Relaxed crystal structures

BaSrCo2O5 (Pmmm), relaxed in r2SCAN+U:
{"group": "Pmmm", "cell": {"a": 3.708, "b": 4.121, "c": 7.783}, "sites": [["Ba", "1a", 0, 0, 0], ["Sr", "1c", 0, 0, 0.5], ["Co", "2t", 0.5, 0.5, 0.2468], ["O", "1f", 0.5, 0.5, 0], ["O", "2r", 0, 0.5, 0.299], ["O", "2s", 0.5, 0, 0.2745]]}

CoRuO4 (Cmmm), relaxed in r2SCAN+U:
{"group": "Cmmm", "cell": {"a": 6.129, "b": 6.243, "c": 2.989}, "sites": [["Ru", "2a", 0, 0, 0], ["Co", "2c", 0.5, 0, 0.5], ["O", "4g", 0.3063, 0, 0], ["O", "4j", 0, 0.1997, 0.5]]}
